Relaxed point defects in WC4HfTi2 (P63/mmc)

Each is one defect in a periodic cell, named by the atoms that it adds and removes. Nearby atoms may have rearranged, and its site needn't be the most stable one. Unless it was free, the lattice is the bulk crystal's, which may come from another functional.

Cu in place of one Hf atom (C56CuHf13Ti28W14, net moment 1.1 μB), relaxed in r2SCAN:
112
Lattice="6.2042 5.373 0 1.5511 -8.0595 0 -13.9595 -8.0595 -20.5289" pbc="T T T"
C -10.857 -11.641 -19.156
C -9.295 -8.96 -19.154
C -10.867 -6.276 -19.154
C -7.757 -6.257 -19.154
C -7.753 -11.64 -19.123
C -12.412 -8.953 -19.124
C -6.204 -8.958 -19.124
Ti -9.312 -12.541 -17.909
Ti -10.851 -9.853 -17.909
Ti -7.74 -9.856 -17.916
Ti -4.666 -9.861 -17.916
Ti -9.306 -7.164 -17.903
Ti -6.205 -7.157 -17.909
Ti -7.759 -4.461 -17.916
C -9.313 -10.744 -16.656
C -6.204 -10.746 -16.662
C -10.853 -8.063 -16.655
C -7.755 -8.054 -16.655
C -4.649 -8.054 -16.656
C -9.312 -5.376 -16.655
C -6.202 -5.38 -16.656
W -7.757 -11.642 -15.397
W -9.305 -8.955 -15.394
W -6.204 -8.953 -15.397
W -3.103 -8.956 -15.394
W -7.757 -6.268 -15.394
W -4.653 -6.269 -15.391
W -6.203 -3.583 -15.397
C -6.204 -10.746 -14.139
C -7.755 -8.058 -14.135
C -4.654 -8.06 -14.134
C -9.308 -5.373 -14.135
C -6.205 -5.372 -14.134
C -3.102 -5.373 -14.134
C -4.653 -2.688 -14.135
Ti -7.755 -9.851 -12.898
Ti -4.654 -9.851 -12.899
Ti -6.205 -7.163 -12.896
Ti -3.103 -7.165 -12.896
Ti -7.756 -4.477 -12.899
Ti -4.652 -4.478 -12.896
Ti -3.102 -1.791 -12.896
C -6.204 -8.955 -11.645
C -3.102 -8.955 -11.644
C -4.653 -6.268 -11.643
C -1.551 -6.268 -11.645
C -6.204 -3.582 -11.644
C -3.102 -3.582 -11.644
C -1.551 -0.896 -11.644
Hf -4.653 -8.06 -10.264
Hf -1.551 -8.059 -10.264
Hf -6.204 -5.373 -10.264
Hf -3.102 -5.373 -10.264
Hf 0 -5.373 -10.265
Hf -4.653 -2.687 -10.264
Hf -1.551 -2.686 -10.265
C -4.653 -9.85 -8.885
C -3.102 -7.164 -8.885
C 0 -7.164 -8.885
C -4.653 -4.478 -8.884
C -1.551 -4.478 -8.886
C -3.102 -1.791 -8.885
C 0 -1.791 -8.884
Ti -3.102 -8.955 -7.633
Ti -1.552 -6.268 -7.633
Ti 1.551 -6.269 -7.63
Ti -3.101 -3.581 -7.633
Ti 0.001 -3.583 -7.633
Ti -1.55 -0.895 -7.63
Ti 1.551 -0.895 -7.63
C -1.552 -8.058 -6.394
C -3.103 -5.373 -6.394
C 0.001 -5.374 -6.394
C 3.104 -5.373 -6.394
C -1.551 -2.686 -6.395
C 1.551 -2.688 -6.394
C 0 0 -6.39
W -0.001 -7.163 -5.132
W -1.551 -4.477 -5.138
W 1.552 -4.478 -5.134
W -3.101 -1.79 -5.134
W 0 -1.793 -5.132
W 3.101 -1.791 -5.134
W 1.553 0.896 -5.132
C -0.002 -5.366 -3.873
C 3.107 -5.37 -3.874
C -1.556 -2.692 -3.873
C 1.551 -2.692 -3.874
C 4.649 -2.683 -3.874
C 0 0 -3.867
C 3.109 -0.002 -3.873
Ti 1.554 -6.285 -2.612
Ti 0.001 -3.589 -2.62
Ti 3.102 -3.582 -2.626
Ti -1.539 -0.885 -2.612
Ti 1.536 -0.89 -2.613
Ti 4.647 -0.893 -2.62
Ti 3.108 1.795 -2.62
C 1.553 -4.489 -1.375
C 4.663 -4.47 -1.375
C 0 -1.788 -1.405
C 3.091 -1.786 -1.375
C 6.208 -1.793 -1.404
C 1.549 0.894 -1.406
C 4.653 0.895 -1.373
Hf 3.077 -5.408 0
Hf 4.696 -2.691 0
Hf 1.534 -2.647 0
Cu 0 0 0
Hf 3.06 0.004 0
Hf 6.222 -0.039 0
Hf 4.678 2.721 0

Cu in place of one Ti atom (C56CuHf14Ti27W14, net moment 1.3 μB), relaxed in r2SCAN:
112
Lattice="6.2042 5.373 0 1.5511 -8.0595 0 -13.9595 -8.0595 -20.5289" pbc="T T T"
C -10.858 -11.642 -19.148
C -7.755 -11.642 -19.149
C -12.408 -8.955 -19.149
C -9.306 -8.955 -19.148
C -6.204 -8.955 -19.149
C -10.857 -6.268 -19.149
C -7.755 -6.269 -19.149
Ti -9.306 -12.537 -17.899
Ti -10.858 -9.851 -17.899
Ti -7.755 -9.85 -17.898
Ti -4.653 -9.85 -17.899
Ti -9.306 -7.164 -17.899
Ti -6.204 -7.164 -17.899
Ti -7.755 -4.478 -17.899
C -9.306 -10.746 -16.658
C -6.204 -10.746 -16.657
C -10.857 -8.06 -16.658
C -7.755 -8.059 -16.657
C -4.653 -8.06 -16.657
C -9.306 -5.373 -16.658
C -6.204 -5.374 -16.658
W -7.755 -11.642 -15.397
W -9.306 -8.955 -15.396
W -6.204 -8.955 -15.396
W -3.102 -8.955 -15.397
W -7.755 -6.269 -15.397
W -4.653 -6.269 -15.396
W -6.204 -3.583 -15.396
C -6.205 -10.746 -14.133
C -7.754 -8.059 -14.133
C -4.653 -8.061 -14.133
C -9.306 -5.373 -14.136
C -6.204 -5.374 -14.135
C -3.101 -5.373 -14.135
C -4.653 -2.686 -14.135
Ti -7.754 -9.853 -12.89
Ti -4.651 -9.848 -12.89
Ti -6.208 -7.164 -12.89
Ti -3.102 -7.166 -12.888
Ti -7.757 -4.477 -12.888
Ti -4.653 -4.478 -12.895
Ti -3.101 -1.79 -12.888
C -6.204 -8.955 -11.638
C -3.1 -8.955 -11.643
C -4.65 -6.268 -11.645
C -1.551 -6.27 -11.643
C -6.204 -3.584 -11.645
C -3.104 -3.58 -11.645
C -1.552 -0.894 -11.643
Hf -6.206 -5.366 -10.255
Hf -3.108 -5.378 -10.255
Hf -4.646 -2.689 -10.255
Hf -4.653 -8.062 -10.248
Hf -1.551 -8.06 -10.243
Hf -0.002 -5.372 -10.248
Hf -1.549 -2.685 -10.248
C -4.611 -9.875 -8.911
C -3.112 -7.175 -8.875
C -0.004 -7.149 -8.875
C -4.653 -4.477 -8.882
C -1.593 -4.502 -8.911
C -3.087 -1.794 -8.876
C 0 -1.742 -8.911
Cu 0 -3.583 -7.901
Ti -3.127 -8.954 -7.62
Ti -1.538 -6.248 -7.62
Ti 1.544 -6.244 -7.627
Ti -3.078 -3.588 -7.627
Ti -1.54 -0.917 -7.62
Ti 1.534 -0.913 -7.626
C -1.551 -8.059 -6.38
C -3.095 -5.368 -6.386
C 0.001 -5.363 -6.37
C 3.094 -5.369 -6.386
C -1.544 -2.692 -6.37
C 1.542 -2.69 -6.37
C 0.001 -0.008 -6.386
W 0.003 -7.181 -5.118
W -1.549 -4.472 -5.137
W 1.546 -4.477 -5.137
W -3.119 -1.785 -5.118
W 0.003 -1.795 -5.137
W 3.116 -1.779 -5.117
W 1.551 0.896 -5.132
C 0.001 -5.381 -3.875
C 3.092 -5.37 -3.868
C -1.558 -2.683 -3.875
C 1.557 -2.682 -3.875
C 4.653 -2.686 -3.861
C 0.002 -0.01 -3.869
C 3.11 0.007 -3.869
Ti 1.552 -6.268 -2.633
Ti 0 -3.582 -2.642
Ti 3.101 -3.58 -2.631
Ti -1.552 -0.897 -2.631
Ti 1.55 -0.895 -2.633
Ti 4.655 -0.895 -2.631
Ti 3.101 1.79 -2.633
C 1.55 -4.478 -1.38
C 4.653 -4.477 -1.377
C 0 -1.791 -1.38
C 3.102 -1.791 -1.377
C 6.204 -1.791 -1.377
C 1.551 0.896 -1.38
C 4.653 0.896 -1.38
Hf 3.102 -5.373 -0.004
Hf 1.551 -2.687 -0.005
Hf 4.653 -2.687 -0.002
Hf 0 0 -0.004
Hf 3.102 0 -0.004
Hf 6.204 0 -0.005
Hf 4.653 2.686 -0.005

Cu in place of one W atom (C56CuHf14Ti28W13), relaxed in r2SCAN:
112
Lattice="6.2042 5.373 0 1.5511 -8.0595 0 -13.9595 -8.0595 -20.5289" pbc="T T T"
Hf -10.867 -13.427 -20.511
Hf -12.413 -10.744 -20.522
Hf -9.309 -10.739 -20.526
Hf -6.207 -10.739 -20.51
Hf -10.864 -8.053 -20.518
Hf -7.759 -8.058 -20.516
C -10.866 -6.255 -19.156
C -10.848 -11.637 -19.143
C -7.749 -11.643 -19.144
C -12.414 -8.96 -19.145
C -9.313 -8.95 -19.145
C -6.212 -8.95 -19.121
C -7.754 -6.265 -19.149
Ti -9.295 -12.515 -17.928
Ti -10.856 -9.857 -17.911
Ti -7.757 -9.805 -17.852
Ti -4.665 -9.843 -17.859
Ti -9.333 -7.151 -17.908
Ti -6.245 -7.182 -17.853
Ti -7.758 -4.489 -17.922
C -9.287 -10.739 -16.661
C -10.863 -8.049 -16.659
C -7.807 -8.028 -16.664
C -9.301 -5.365 -16.691
C -6.198 -5.398 -16.663
C -6.176 -10.795 -16.627
C -4.6 -8.051 -16.626
W -7.768 -11.678 -15.396
Cu -5.783 -9.197 -15.396
W -9.319 -8.938 -15.396
W -3.029 -8.932 -15.396
W -7.765 -6.261 -15.396
W -4.614 -6.238 -15.396
W -6.174 -3.656 -15.396
C -6.177 -10.796 -14.164
C -4.599 -8.051 -14.165
C -7.806 -8.028 -14.128
C -9.3 -5.366 -14.101
C -6.198 -5.397 -14.128
C -3.083 -5.366 -14.131
C -4.659 -2.676 -14.133
Ti -7.756 -9.805 -12.94
Ti -4.665 -9.843 -12.933
Ti -6.245 -7.182 -12.938
Ti -3.09 -7.141 -12.864
Ti -7.757 -4.489 -12.87
Ti -4.652 -4.484 -12.881
Ti -3.129 -1.778 -12.883
C -6.212 -8.95 -11.671
C -3.111 -8.942 -11.636
C -4.644 -6.264 -11.649
C -1.545 -6.27 -11.648
C -6.21 -3.587 -11.646
C -3.109 -3.577 -11.646
C -1.55 -0.892 -11.643
Hf -4.663 -8.053 -10.281
Hf -1.557 -8.057 -10.259
Hf -6.209 -5.37 -10.27
Hf -3.105 -5.365 -10.266
Hf -0.003 -5.366 -10.281
Hf -4.66 -2.679 -10.273
Hf -1.555 -2.684 -10.276
C -4.659 -9.845 -8.89
C -3.107 -7.158 -8.884
C -0.002 -7.158 -8.884
C -4.657 -4.474 -8.885
C -1.553 -4.473 -8.891
C -3.106 -1.787 -8.885
C -0.005 -1.788 -8.888
Ti -3.106 -8.951 -7.637
Ti -1.552 -6.264 -7.638
Ti 1.548 -6.264 -7.639
Ti -3.105 -3.577 -7.636
Ti -0.001 -3.578 -7.639
Ti -1.553 -0.892 -7.637
Ti 1.549 -0.892 -7.638
C -1.554 -8.055 -6.394
C -3.105 -5.369 -6.393
C -0.004 -5.368 -6.394
C 3.099 -5.369 -6.394
C -1.554 -2.683 -6.395
C 1.547 -2.682 -6.395
C -0.003 0.005 -6.393
W -0.003 -7.16 -5.131
W -1.554 -4.473 -5.132
W 1.549 -4.473 -5.131
W -3.105 -1.787 -5.132
W -0.002 -1.787 -5.132
W 3.1 -1.787 -5.131
W 1.548 0.9 -5.13
C -0.003 -5.369 -3.868
C 3.099 -5.369 -3.868
C -1.554 -2.682 -3.87
C 1.548 -2.682 -3.87
C 4.65 -2.682 -3.87
C -0.004 0.005 -3.868
C 3.099 0.004 -3.868
Ti 1.55 -6.265 -2.624
Ti -0.002 -3.579 -2.627
Ti 3.1 -3.579 -2.625
Ti -1.553 -0.892 -2.625
Ti 1.548 -0.892 -2.623
Ti 4.65 -0.891 -2.626
Ti 3.098 1.794 -2.626
C 1.546 -4.475 -1.375
C 4.648 -4.472 -1.379
C -0.002 -1.785 -1.379
C 3.099 -1.788 -1.377
C 6.202 -1.786 -1.372
C 1.545 0.901 -1.373
C 4.65 0.899 -1.378
Hf 4.647 2.689 -0.004

Cu in place of one C atom (C55CuHf14Ti28W14), relaxed in r2SCAN:
112
Lattice="6.2042 5.373 0 1.5511 -8.0595 0 -13.9595 -8.0595 -20.5289" pbc="T T T"
Hf -6.204 -10.746 -20.512
C -10.857 -11.641 -19.168
C -7.759 -11.641 -19.156
C -12.407 -8.959 -19.156
C -6.201 -8.951 -19.157
C -9.315 -8.949 -19.17
C -10.847 -6.264 -19.17
C -7.756 -6.279 -19.17
Ti -7.881 -9.775 -17.999
Ti -4.524 -9.779 -17.999
Ti -7.757 -4.625 -17.999
Ti -9.289 -12.505 -17.906
Ti -10.893 -9.852 -17.906
Ti -9.306 -7.164 -17.907
Ti -6.185 -7.194 -17.906
C -9.324 -10.754 -16.654
Cu -6.203 -10.746 -16.667
C -10.836 -8.073 -16.65
C -7.755 -8.034 -16.65
C -4.652 -8.04 -16.654
C -9.328 -5.385 -16.65
C -6.188 -5.384 -16.654
W -9.279 -8.952 -15.383
W -3.113 -8.981 -15.383
W -4.653 -6.269 -15.374
W -7.772 -6.246 -15.382
W -7.904 -11.722 -15.321
W -6.2 -8.786 -15.321
W -6.06 -3.672 -15.32
C -6.204 -10.746 -14.269
C -7.767 -8.026 -14.097
C -4.644 -8.042 -14.083
C -9.33 -5.4 -14.097
C -6.193 -5.39 -14.083
C -3.122 -5.375 -14.083
C -4.618 -2.694 -14.097
Ti -7.743 -9.859 -12.891
Ti -4.667 -9.857 -12.891
Ti -3.113 -7.177 -12.86
Ti -6.21 -7.148 -12.86
Ti -7.754 -4.462 -12.89
Ti -4.637 -4.481 -12.86
Ti -3.102 -1.791 -12.871
C -6.204 -8.962 -11.631
C -3.109 -8.958 -11.626
C -4.653 -6.269 -11.616
C -1.545 -6.266 -11.631
C -6.21 -3.579 -11.63
C -3.097 -3.586 -11.626
C -1.55 -0.889 -11.626
Hf -4.655 -8.062 -10.256
Hf -1.552 -8.06 -10.261
Hf -6.205 -5.37 -10.256
Hf -3.099 -5.374 -10.256
Hf 0 -5.373 -10.262
Hf -4.653 -2.687 -10.261
Hf -1.551 -2.686 -10.261
C -4.653 -9.852 -8.876
C -3.102 -7.165 -8.875
C -0.001 -7.163 -8.876
C -4.653 -4.477 -8.874
C -1.55 -4.477 -8.876
C -3.102 -1.791 -8.877
C -0.001 -1.791 -8.874
Ti -3.102 -8.955 -7.633
Ti -1.551 -6.269 -7.634
Ti 1.551 -6.268 -7.634
Ti -3.103 -3.581 -7.633
Ti 0 -3.582 -7.634
Ti -1.551 -0.896 -7.633
Ti 1.551 -0.895 -7.633
C -1.552 -8.059 -6.394
C -3.102 -5.373 -6.394
C 0 -5.373 -6.394
C 3.102 -5.373 -6.394
C -1.551 -2.686 -6.395
C 1.551 -2.687 -6.394
C 0 0 -6.393
W 0 -7.163 -5.134
W -1.551 -4.477 -5.137
W 1.551 -4.477 -5.134
W -3.102 -1.791 -5.134
W 0 -1.791 -5.133
W 3.102 -1.791 -5.134
W 1.551 0.895 -5.133
C -0.001 -5.373 -3.878
C 3.102 -5.372 -3.877
C -1.551 -2.687 -3.878
C 1.551 -2.687 -3.877
C 4.653 -2.686 -3.877
C 0 0 -3.875
C 3.102 0.001 -3.878
Ti 1.551 -6.274 -2.635
Ti 0.002 -3.581 -2.641
Ti 3.102 -3.582 -2.64
Ti -1.546 -0.893 -2.636
Ti 1.547 -0.893 -2.635
Ti 4.653 -0.897 -2.642
Ti 3.1 1.792 -2.641
C 1.549 -4.48 -1.395
C 4.656 -4.478 -1.395
C 0.002 -1.787 -1.397
C 3.101 -1.788 -1.395
C 6.207 -1.794 -1.397
C 1.548 0.895 -1.397
C 4.653 0.896 -1.396
Hf 3.101 -5.363 -0.022
Hf 1.56 -2.69 -0.022
Hf 4.646 -2.692 -0.022
Hf 3.099 0.001 -0.038
Hf 6.205 -0.003 -0.038
Hf 4.655 2.689 -0.038
